Relaxed point defects in N2C2Be7 (Fd-3m)

Each is one defect in a periodic cell, named by the atoms that it adds and removes. Nearby atoms may have rearranged, and its site needn't be the most stable one. Unless it was free, the lattice is the bulk crystal's, which may come from another functional.

One N vacancy (Be84C24N23, net moment 0.3 μB), relaxed in r2SCAN:
131
Lattice="8.3902 4.1951 -4.1951 4.1951 -8.3902 -4.1951 -16.7803 20.9754 4.1951" pbc="T T T"
Be 9.433 -0.903 -7.337
C 8.394 -2.098 -6.292
C 6.296 0.006 -6.288
Be 5.242 -3.137 -5.378
Be 5.233 5.241 -5.378
Be 7.339 -3.279 -5.244
Be 5.113 -1.043 -5.241
Be 7.343 -1.047 -5.242
Be 7.348 1.194 -5.237
Be 3.151 3.146 -5.243
Be 5.394 3.153 -5.239
Be 3.143 5.381 -5.241
Be 5.248 1.054 -5.112
C 4.192 -4.191 -4.196
C 6.293 -2.098 -4.195
N 4.196 0.005 -4.19
C 2.099 2.098 -4.193
N 6.312 2.113 -4.187
C 4.195 4.197 -4.194
N 2.096 6.294 -4.191
C 0.001 8.39 -4.193
C -2.1 14.682 -4.193
Be 3.15 -1.052 -3.292
Be -1.053 3.152 -3.295
Be 3.144 7.345 -3.277
Be -1.045 11.532 -3.278
Be 1.044 -1.18 -3.153
Be -1.186 1.046 -3.164
Be 1.047 1.051 -3.171
Be 3.292 1.059 -3.15
Be 5.239 3.014 -3.151
Be 1.051 3.292 -3.15
Be -5.256 15.692 -3.19
Be 3.008 -3.141 -3.147
Be -0.915 5.248 -3.144
Be 3.005 5.247 -3.144
Be 5.224 5.245 -3.147
Be 1.047 7.208 -3.139
Be -3.149 7.474 -3.146
Be -1.181 9.436 -3.144
Be 1.05 9.439 -3.147
Be 3.275 9.444 -3.143
Be -3.144 11.388 -3.146
Be 1.053 11.666 -3.145
Be -5.378 13.616 -3.149
Be -3.144 13.601 -3.143
Be -0.901 13.626 -3.14
Be -3.118 15.753 -3.107
Be -5.187 17.857 -3.133
Be 3.149 -5.232 -3.014
Be -1.043 -1.04 -2.999
Be 3.143 3.15 -3.009
Be -1.051 7.342 -3.001
N 2.098 -4.195 -2.098
N 0.006 -2.08 -2.078
N -2.082 0.009 -2.084
C 2.084 0.002 -2.085
C -0.002 2.104 -2.102
N 4.195 2.098 -2.098
C -2.1 4.197 -2.099
N 2.094 4.198 -2.097
C -4.202 6.291 -2.101
N -0.001 6.297 -2.095
N -2.098 8.39 -2.098
N -4.194 10.483 -2.1
C 0.007 10.49 -2.094
N -6.29 12.582 -2.098
C -2.095 12.583 -2.096
C -4.193 14.676 -2.093
C -6.279 16.779 -2.11
N -2.113 16.771 -2.111
N -4.201 18.86 -2.117
Be -3.145 9.438 -1.194
Be -7.338 13.63 -1.186
Be -3.153 17.82 -1.196
Be -7.344 22.012 -1.181
Be 0.992 -1.077 -1.062
Be -1.077 1.027 -1.088
Be -3.294 3.154 -1.055
Be -1.051 3.179 -1.052
Be -7.47 7.336 -1.052
Be -3.014 7.344 -1.051
Be -5.242 9.572 -1.056
Be -7.201 11.533 -1.051
Be -3.28 11.533 -1.051
Be 1.061 1.088 -1.005
Be 1.183 3.164 -1.046
Be -5.248 5.114 -1.05
Be -1.051 5.393 -1.049
Be -5.245 7.341 -1.048
Be -1.046 9.306 -1.049
Be -9.419 11.535 -1.048
Be -5.246 13.488 -1.045
Be -9.434 13.766 -1.044
Be -7.487 15.722 -1.045
Be -5.243 15.729 -1.024
Be -3.009 15.734 -1.032
Be -5.239 17.961 -1.042
Be -7.203 19.922 -1.048
Be -3.15 5.249 -0.917
Be -7.339 9.435 -0.918
Be -3.142 13.629 -0.9
Be -7.345 17.832 -0.903
C -2.095 2.098 -0.002
N -4.197 4.199 0.001
C -6.293 6.293 0
N -2.102 6.298 0.001
N -8.388 8.386 -0.001
C -4.196 8.391 -0.002
N -6.291 10.486 -0.004
C -8.39 12.584 -0.001
N -4.195 12.585 0
N -10.507 14.667 -0.008
C -6.294 14.682 -0.002
N -8.391 16.776 -0.005
N -6.289 18.873 -0.001
C -8.387 20.971 0.001
Be -9.444 15.726 0.917
Be -7.338 11.4 1.046
Be -9.589 13.627 1.044
Be -7.346 13.635 1.048
Be -11.544 15.586 1.042
Be -11.538 17.828 1.047
Be -9.308 17.824 1.046
Be -11.534 20.059 1.049
Be -9.429 11.539 1.183
Be -9.437 19.917 1.183
N -8.39 10.488 2.098
C -10.491 16.775 2.093
C -12.589 18.878 2.097
Be -13.628 17.683 3.142
